Relaxed structures: P42/mnm Bi2MgO6(101) on R-3c Ga2O3(01-12)

1 cell of Bi2MgO6(101) on 2 of Ga2O3(01-12), with [010] along [2-1-10]; the film is strained by +3.3% and −2.3% in the plane and −0.5% along its normal. The learned potential PET-MAD placed the film on the substrate, for up to three pairs of terminations. DFT then relaxed up to 6 Å on each side of the interface, with the rest of the substrate held and the rest of the film rigid, and the same atoms of each slab alone.

The interface (24 Bi, 40 Ga, 12 Mg and 132 O atoms), relaxed in r2SCAN+rVV10:
208
Lattice="4.9855 0 0 0 10.6395 0 0 0 56" pbc="T T F"
O 1.763 0.865 6.5
O 0.734 3.525 6.501
O 1.763 6.185 6.5
O 0.734 8.844 6.501
Ga 2.32 2.64 6.926
Ga 0.178 5.299 6.925
Ga 2.32 7.96 6.926
Ga 0.178 10.618 6.925
O 4.029 1.434 7.49
O 3.454 4.095 7.489
O 4.029 6.754 7.49
O 3.454 9.415 7.489
Ga 2.539 0.275 8.301
Ga 4.943 2.933 8.301
Ga 2.539 5.594 8.301
Ga 4.943 8.253 8.301
O 1.713 2.186 8.733
O 0.785 4.846 8.732
O 1.713 7.506 8.733
O 0.785 10.166 8.732
O 3.261 0.429 10.086
O 4.22 3.087 10.086
O 3.261 5.749 10.086
O 4.22 8.406 10.086
Ga 2.491 2.326 10.458
Ga 0.003 4.985 10.456
Ga 2.491 7.646 10.458
Ga 0.003 10.305 10.456
O 0.98 1.133 11.214
O 1.513 3.793 11.214
O 0.98 6.453 11.214
O 1.513 9.113 11.214
Ga 0 2.605 11.979
Ga 2.493 5.265 11.979
Ga 0 7.925 11.979
Ga 2.493 10.585 11.979
O 3.249 1.842 12.316
O 4.229 4.502 12.316
O 3.249 7.162 12.316
O 4.229 9.821 12.316
O 1.736 0.101 13.744
O 0.756 2.76 13.744
O 1.736 5.42 13.744
O 0.756 8.08 13.744
Ga 2.493 1.997 14.081
Ga 0 4.657 14.081
Ga 2.493 7.317 14.081
Ga 0 9.977 14.081
O 4.005 0.809 14.845
O 3.473 3.469 14.845
O 4.005 6.129 14.845
O 3.473 8.789 14.845
Ga 0 2.281 15.61
Ga 2.493 4.941 15.61
Ga 0 7.601 15.61
Ga 2.493 10.261 15.61
O 1.736 1.518 15.947
O 0.756 4.178 15.947
O 1.736 6.838 15.947
O 0.756 9.498 15.947
O 4.229 2.437 17.375
O 3.249 5.097 17.375
O 4.229 7.756 17.375
O 3.249 10.416 17.375
Ga 2.493 1.674 17.712
Ga 0 4.333 17.712
Ga 2.493 6.993 17.712
Ga 0 9.653 17.712
O 1.52 3.141 18.447
O 0.976 0.468 18.475
O 0.991 5.81 18.464
O 1.51 8.469 18.483
Ga 4.97 1.935 19.199
Ga 2.509 4.604 19.221
Ga 0.025 7.282 19.232
Ga 2.473 9.936 19.285
O 4.243 3.842 19.545
O 3.228 1.189 19.586
O 3.282 6.53 19.581
O 4.199 9.161 19.61
O 0.74 2.098 20.933
O 1.806 4.736 20.951
O 0.788 7.44 20.992
O 1.66 10.085 21.049
Ga 2.474 1.417 21.341
Ga 0.1 3.961 21.272
Ga 2.611 6.737 21.336
Ga 4.912 9.275 21.404
O 4.162 5.433 22.044
O 3.965 0.157 22.094
O 3.523 2.831 22.143
O 3.445 8.213 22.25
Ga 4.922 1.592 22.806
Ga 0.307 6.732 22.794
Ga 2.624 4.418 22.871
Ga 2.343 9.766 22.919
O 0.864 3.485 23.131
O 2.017 6.191 23.079
O 1.745 0.987 23.158
O 0.697 8.731 23.309
O 4.768 1.514 24.75
O 4.877 6.417 24.672
O 3.08 9.886 24.675
O 2.745 4.23 24.797
Bi 1.461 2.644 24.993
Bi 4.168 8.242 24.97
Mg 1.624 5.643 26.048
O 2.52 7.494 26.089
Mg 3.966 0.374 26.242
O 0.486 3.938 26.314
O 0.135 9.329 26.397
O 2.736 1.961 26.458
O 3.031 5.081 27.532
Bi 4.001 3.232 27.622
O 2.574 10.306 27.583
O 0.06 1.409 27.695
O 0.529 6.698 27.651
Bi 1.579 8.488 27.699
O 3.119 7.907 28.987
Bi 1.563 0.781 29.082
O 2.565 2.611 29.051
Bi 4.07 6.067 29.101
O 0.018 4.213 29.22
O 0.607 9.547 29.248
O 3.114 0.132 30.375
O 2.5 5.454 30.373
Mg 1.56 3.623 30.516
Mg 4.055 8.944 30.518
O 0.624 1.794 30.659
O 0.01 7.118 30.657
O 3.092 3.007 31.804
O 2.525 8.325 31.805
Bi 4.052 1.144 31.941
Bi 1.563 6.461 31.942
O 0.604 4.623 32.06
O 0.025 9.945 32.063
O 2.519 0.535 33.278
O 3.099 5.856 33.276
Bi 4.058 4.016 33.398
Bi 1.56 9.335 33.395
O 0.031 2.154 33.533
O 0.599 7.473 33.534
O 2.5 3.365 34.679
O 3.114 8.682 34.681
Mg 1.56 1.534 34.822
Mg 4.055 6.855 34.824
O 0.01 5.029 34.963
O 0.624 10.344 34.965
O 3.092 0.918 36.11
O 2.525 6.236 36.111
Bi 1.563 4.372 36.248
Bi 4.052 9.694 36.247
O 0.604 2.534 36.366
O 0.025 7.856 36.369
O 3.099 3.767 37.581
O 2.519 9.086 37.584
Bi 4.058 1.927 37.704
Bi 1.56 7.246 37.701
O 0.031 0.065 37.839
O 0.599 5.384 37.84
O 2.5 1.276 38.985
O 3.114 6.593 38.987
Mg 4.055 4.766 39.13
Mg 1.56 10.084 39.129
O 0.01 2.94 39.269
O 0.624 8.255 39.271
O 2.525 4.147 40.417
O 3.092 9.468 40.416
Bi 1.563 2.283 40.555
Bi 4.052 7.605 40.553
O 0.604 0.446 40.672
O 0.025 5.767 40.675
O 3.099 1.677 41.888
O 2.519 6.997 41.89
Bi 1.56 5.157 42.007
Bi 4.058 10.477 42.01
O 0.599 3.295 42.147
O 0.031 8.615 42.145
O 3.114 4.504 43.293
O 2.5 9.827 43.291
Mg 4.055 2.677 43.436
Mg 1.56 7.995 43.435
O 0.01 0.851 43.575
O 0.624 6.166 43.577
O 2.501 2.084 44.687
O 3.117 7.405 44.686
Bi 1.567 0.221 44.856
Bi 4.049 5.542 44.853
O 0.002 3.687 44.969
O 0.627 9.006 44.968
Bi 1.532 3.096 46.258
O 2.571 4.909 46.256
Bi 4.086 8.415 46.26
O 3.045 10.227 46.258
O 0.563 1.241 46.439
O 0.067 6.56 46.438
O 2.973 2.352 47.562
O 2.64 7.673 47.559
O 0.561 4.169 47.806
Mg 1.613 5.922 47.85
O 0.07 9.493 47.806
Mg 3.997 0.601 47.854
Bi 3.977 3.485 48.963
Bi 1.637 8.803 48.963
O 2.925 5.077 49.337
O 2.695 10.388 49.343
O 4.778 1.768 49.459
O 0.828 7.087 49.454

The strained slab of P42/mnm Bi2MgO6(101) alone (24 Bi, 12 Mg and 72 O atoms), relaxed in r2SCAN+rVV10:
108
Lattice="4.9855 0 0 0 10.6395 0 0 0 38.4" pbc="T T F"
O 2.269 4.531 6.715
O 3.36 9.85 6.716
O 0.447 1.208 6.845
O 0.198 6.529 6.844
Bi 1.48 2.811 7.213
Bi 4.15 8.132 7.213
Mg 4.128 0.38 8.313
Mg 1.502 5.7 8.312
O 3.065 2.133 8.363
O 2.566 7.452 8.363
O 0.485 3.938 8.625
O 0.16 9.258 8.625
O 3.056 5.058 9.744
O 2.575 10.377 9.743
O 0.083 1.387 9.93
Bi 4.024 3.201 9.914
O 0.562 6.706 9.929
Bi 1.607 8.52 9.914
O 2.503 2.607 11.213
O 3.129 7.928 11.212
Bi 1.562 0.753 11.315
Bi 4.069 6.074 11.316
O 0.007 4.21 11.497
O 0.638 9.53 11.497
O 3.121 0.127 12.6
O 2.508 5.45 12.598
Mg 1.568 3.618 12.742
Mg 4.062 8.939 12.743
O 0.632 1.789 12.884
O 0.018 7.113 12.882
O 3.099 3.002 14.03
O 2.533 8.32 14.03
Bi 4.059 1.139 14.167
Bi 1.57 6.457 14.168
O 0.612 4.619 14.285
O 0.033 9.94 14.288
O 2.527 0.531 15.503
O 3.107 5.851 15.501
Bi 4.065 4.011 15.623
Bi 1.567 9.33 15.62
O 0.039 2.149 15.758
O 0.607 7.468 15.76
O 2.508 3.361 16.904
O 3.121 8.678 16.906
Mg 1.568 1.529 17.048
Mg 4.062 6.85 17.049
O 0.018 5.024 17.188
O 0.632 10.34 17.19
O 3.099 0.913 18.335
O 2.533 6.231 18.336
Bi 1.57 4.368 18.474
Bi 4.059 9.69 18.473
O 0.612 2.53 18.591
O 0.033 7.851 18.594
O 3.107 3.762 19.807
O 2.527 9.081 19.809
Bi 4.065 1.922 19.929
Bi 1.567 7.241 19.927
O 0.039 0.06 20.064
O 0.607 5.379 20.066
O 2.508 1.272 21.21
O 3.121 6.589 21.212
Mg 4.062 4.761 21.355
Mg 1.568 10.08 21.354
O 0.018 2.935 21.494
O 0.632 8.251 21.496
O 2.533 4.142 22.642
O 3.099 9.464 22.642
Bi 1.57 2.279 22.78
Bi 4.059 7.601 22.779
O 0.612 0.441 22.898
O 0.033 5.762 22.9
O 3.107 1.673 24.113
O 2.527 6.992 24.115
Bi 1.567 5.152 24.233
Bi 4.065 10.473 24.235
O 0.607 3.29 24.372
O 0.039 8.611 24.37
O 3.121 4.5 25.518
O 2.508 9.822 25.517
Mg 4.062 2.672 25.661
Mg 1.568 7.991 25.66
O 0.018 0.846 25.8
O 0.632 6.162 25.802
O 2.509 2.079 26.912
O 3.124 7.401 26.911
Bi 1.574 0.216 27.081
Bi 4.056 5.538 27.079
O 0.009 3.682 27.194
O 0.635 9.001 27.193
Bi 1.539 3.092 28.483
O 2.579 4.904 28.481
Bi 4.094 8.411 28.485
O 3.053 10.223 28.483
O 0.571 1.237 28.664
O 0.074 6.555 28.663
O 2.981 2.348 29.787
O 2.648 7.669 29.784
O 0.569 4.165 30.031
O 0.078 9.488 30.031
Mg 4.005 0.597 30.079
Mg 1.621 5.917 30.075
Bi 3.984 3.48 31.188
Bi 1.645 8.798 31.188
O 2.933 5.072 31.563
O 2.703 10.384 31.568
O 4.786 1.763 31.684
O 0.836 7.083 31.679

The interface (24 Bi, 40 Ga, 12 Mg and 132 O atoms), relaxed in r2SCAN+rVV10:
208
Lattice="4.9855 0 0 0 10.6395 0 0 0 57.6" pbc="T T F"
O 1.763 0.865 6.778
O 0.734 3.525 6.779
O 1.763 6.185 6.778
O 0.734 8.844 6.779
Ga 2.32 2.64 7.204
Ga 0.178 5.299 7.203
Ga 2.32 7.96 7.204
Ga 0.178 10.618 7.203
O 4.029 1.434 7.768
O 3.454 4.095 7.767
O 4.029 6.754 7.768
O 3.454 9.415 7.767
Ga 2.539 0.275 8.579
Ga 4.943 2.933 8.579
Ga 2.539 5.594 8.579
Ga 4.943 8.253 8.579
O 1.713 2.186 9.011
O 0.785 4.846 9.01
O 1.713 7.506 9.011
O 0.785 10.166 9.01
O 3.261 0.429 10.364
O 4.22 3.087 10.364
O 3.261 5.749 10.364
O 4.22 8.406 10.364
Ga 2.491 2.326 10.736
Ga 0.003 4.985 10.733
Ga 2.491 7.646 10.736
Ga 0.003 10.305 10.733
O 0.98 1.133 11.492
O 1.513 3.793 11.492
O 0.98 6.453 11.492
O 1.513 9.113 11.492
Ga 0 2.605 12.257
Ga 2.493 5.265 12.257
Ga 0 7.925 12.257
Ga 2.493 10.585 12.257
O 3.249 1.842 12.594
O 4.229 4.502 12.594
O 3.249 7.162 12.594
O 4.229 9.821 12.594
O 1.736 0.101 14.022
O 0.756 2.76 14.022
O 1.736 5.42 14.022
O 0.756 8.08 14.022
Ga 2.493 1.997 14.359
Ga 0 4.657 14.359
Ga 2.493 7.317 14.359
Ga 0 9.977 14.359
O 4.005 0.809 15.123
O 3.473 3.469 15.123
O 4.005 6.129 15.123
O 3.473 8.789 15.123
Ga 0 2.281 15.888
Ga 2.493 4.941 15.888
Ga 0 7.601 15.888
Ga 2.493 10.261 15.888
O 1.736 1.518 16.225
O 0.756 4.178 16.225
O 1.736 6.838 16.225
O 0.756 9.498 16.225
O 4.229 2.437 17.653
O 3.249 5.097 17.653
O 4.229 7.756 17.653
O 3.249 10.416 17.653
Ga 2.493 1.674 17.99
Ga 0 4.333 17.99
Ga 2.493 6.993 17.99
Ga 0 9.653 17.99
O 0.983 0.462 18.744
O 1.52 3.151 18.715
O 0.985 5.819 18.753
O 1.506 8.452 18.763
Ga 4.983 1.955 19.471
Ga 2.49 4.611 19.517
Ga 0.011 7.27 19.542
Ga 2.481 9.921 19.512
O 3.263 1.154 19.829
O 4.236 3.871 19.851
O 3.269 6.54 19.916
O 4.218 9.164 19.854
O 0.818 2.039 21.139
O 1.723 4.783 21.224
O 0.785 7.522 21.347
O 1.782 10.003 21.324
Ga 2.523 1.296 21.588
Ga 4.947 4.089 21.631
Ga 4.983 9.376 21.556
Ga 2.538 6.659 21.719
O 3.453 2.795 22.278
O 4.084 0.171 22.401
O 4.005 5.526 22.487
O 3.578 8.174 22.581
Ga 0.119 1.716 22.893
Ga 2.36 4.266 23.143
Ga 0.126 6.981 23.159
O 0.667 3.454 23.328
Ga 2.54 9.635 23.346
O 1.739 0.838 23.399
O 1.725 6.106 23.419
O 0.896 8.727 24.026
O 2.963 3.404 24.719
O 3.367 10.134 24.979
Mg 2.548 1.308 25.145
O 0.805 0.755 25.978
Bi 0.036 9.356 25.961
O 1.687 5.862 26.172
O 4.141 7.514 26.185
Bi 2.58 4.042 26.578
O 3.255 2.079 26.859
O 1.644 8.871 27.329
O 0.826 3.428 27.472
Bi 2.623 7.043 27.589
Bi 0.035 1.48 27.802
O 4.187 10.239 27.805
O 3.623 5.147 27.93
O 1.068 6.354 28.946
O 1.671 0.949 28.988
Mg 0.132 4.486 29.138
Mg 2.604 9.778 29.07
O 3.499 7.964 29.238
O 4.234 2.63 29.371
O 1.694 3.882 30.347
O 1.059 9.196 30.374
Bi 2.61 2.008 30.526
Bi 0.121 7.325 30.527
O 3.568 0.169 30.647
O 4.147 5.487 30.644
O 1.077 1.399 31.862
O 1.658 6.719 31.86
Bi 2.616 4.88 31.982
Bi 0.118 10.198 31.98
O 3.575 3.018 32.117
O 4.143 8.336 32.119
O 1.058 4.229 33.264
O 1.671 9.546 33.265
Mg 0.118 2.398 33.407
Mg 2.613 7.719 33.408
O 4.167 0.569 33.549
O 3.554 5.893 33.547
O 1.649 1.782 34.695
O 1.083 7.1 34.695
Bi 0.121 5.236 34.833
Bi 2.61 10.558 34.832
O 4.147 3.398 34.95
O 3.568 8.72 34.953
O 1.658 4.63 36.166
O 1.077 9.95 36.168
Bi 2.616 2.791 36.288
Bi 0.118 8.11 36.286
O 3.575 0.929 36.424
O 4.143 6.247 36.425
O 1.058 2.14 37.57
O 1.671 7.457 37.571
Mg 0.118 0.309 37.713
Mg 2.613 5.63 37.714
O 3.554 3.804 37.853
O 4.167 9.119 37.855
O 1.083 5.011 39.001
O 1.649 10.332 39.001
Bi 0.121 3.147 39.139
Bi 2.61 8.469 39.138
O 4.147 1.309 39.257
O 3.568 6.63 39.259
O 1.658 2.541 40.472
O 1.077 7.86 40.474
Bi 2.616 0.702 40.594
Bi 0.118 6.02 40.592
O 4.143 4.159 40.731
O 3.575 9.479 40.73
O 1.058 0.051 41.876
O 1.671 5.368 41.878
Mg 2.613 3.541 42.02
Mg 0.118 8.859 42.019
O 3.554 1.714 42.159
O 4.167 7.03 42.161
O 1.083 2.922 43.307
O 1.649 8.243 43.307
Bi 0.121 1.058 43.445
Bi 2.61 6.38 43.444
O 3.568 4.542 43.566
O 4.147 9.86 43.563
O 1.658 0.452 44.778
O 1.077 5.771 44.78
Bi 0.118 3.931 44.898
Bi 2.616 9.252 44.9
O 4.143 2.07 45.037
O 3.575 7.39 45.036
O 1.694 3.28 46.131
O 1.031 8.638 46.217
Mg 2.604 1.449 46.323
Mg 0.108 6.817 46.312
O 4.188 4.986 46.442
O 3.552 10.265 46.496
O 1.629 6.168 47.529
O 1.114 0.902 47.693
Bi 2.639 4.332 47.656
O 3.595 2.482 47.805
Bi 0.12 9.653 47.826
O 4.191 7.77 48.078
O 1.234 3.663 49.002
O 1.736 9.092 49.065
Bi 0.024 1.918 49.19
O 3.601 5.366 49.239
Bi 2.424 7.176 49.155
O 4.244 0.013 49.458
Mg 0.212 4.809 50.257
O 1.258 6.428 50.597
O 4.494 2.978 50.79

The strained slab of P42/mnm Bi2MgO6(101) alone (24 Bi, 12 Mg and 72 O atoms), relaxed in r2SCAN+rVV10:
108
Lattice="4.9855 0 0 0 10.6395 0 0 0 40.32" pbc="T T F"
O 2.025 2.949 7.079
O 3.778 10.119 7.283
Mg 2.729 1.107 7.611
O 1.752 5.908 8.43
O 1.127 0.551 8.643
Bi 2.52 4.004 8.681
Bi 4.931 9.387 8.734
O 4.246 7.477 8.831
O 3.742 2.264 8.879
O 1.708 8.787 9.806
O 1.127 3.438 10.084
Bi 2.63 6.904 10.052
Bi 0.156 1.596 10.217
O 3.614 5.016 10.18
O 4.132 10.397 10.353
O 1.694 0.936 11.448
O 1.073 6.301 11.391
Mg 0.121 4.477 11.549
Mg 2.608 9.744 11.556
O 3.53 7.926 11.673
O 4.198 2.642 11.755
O 1.672 3.863 12.842
O 1.067 9.176 12.818
Bi 2.62 1.995 12.975
Bi 0.131 7.312 12.976
O 3.578 0.156 13.097
O 4.158 5.474 13.094
O 1.087 1.386 14.312
O 1.668 6.706 14.309
Bi 2.626 4.867 14.432
Bi 0.128 10.186 14.429
O 3.585 3.005 14.567
O 4.153 8.324 14.568
O 1.068 4.217 15.713
O 1.682 9.533 15.715
Mg 0.128 2.385 15.856
Mg 2.623 7.706 15.858
O 4.178 0.556 15.998
O 3.564 5.88 15.997
O 1.66 1.769 17.144
O 1.093 7.087 17.145
Bi 0.131 5.223 17.282
Bi 2.62 10.545 17.281
O 4.158 3.385 17.4
O 3.578 8.707 17.403
O 1.668 4.617 18.615
O 1.087 9.937 18.618
Bi 2.626 2.778 18.738
Bi 0.128 8.097 18.735
O 3.585 0.916 18.873
O 4.153 6.235 18.874
O 1.068 2.128 20.019
O 1.682 7.444 20.021
Mg 0.128 0.296 20.162
Mg 2.623 5.617 20.164
O 3.564 3.791 20.303
O 4.178 9.106 20.305
O 1.093 4.998 21.451
O 1.66 10.319 21.45
Bi 0.131 3.134 21.588
Bi 2.62 8.456 21.587
O 4.158 1.296 21.706
O 3.578 6.618 21.709
O 1.668 2.529 22.921
O 1.087 7.848 22.924
Bi 2.626 0.689 23.044
Bi 0.128 6.008 23.041
O 4.153 4.146 23.18
O 3.585 9.466 23.179
O 1.068 0.039 24.325
O 1.682 5.355 24.327
Mg 2.623 3.528 24.47
Mg 0.128 8.846 24.468
O 3.564 1.702 24.609
O 4.178 7.017 24.61
O 1.093 2.909 25.757
O 1.66 8.23 25.756
Bi 0.131 1.045 25.894
Bi 2.62 6.367 25.893
O 3.578 4.529 26.015
O 4.158 9.847 26.012
O 1.668 0.44 27.227
O 1.087 5.759 27.23
Bi 0.128 3.919 27.347
Bi 2.626 9.239 27.35
O 4.153 2.057 27.486
O 3.585 7.377 27.485
O 1.704 3.267 28.58
O 1.041 8.625 28.667
Mg 2.615 1.436 28.772
Mg 0.118 6.804 28.762
O 4.198 4.973 28.892
O 3.562 10.252 28.946
O 1.639 6.155 29.978
O 1.124 0.889 30.142
Bi 2.649 4.319 30.105
O 3.606 2.469 30.254
Bi 0.13 9.64 30.276
O 4.201 7.757 30.527
O 1.244 3.65 31.451
O 1.746 9.079 31.515
Bi 0.034 1.905 31.639
Bi 2.434 7.163 31.605
O 3.611 5.353 31.688
O 4.254 0 31.907
Mg 0.222 4.796 32.707
O 1.268 6.415 33.047
O 4.504 2.965 33.239
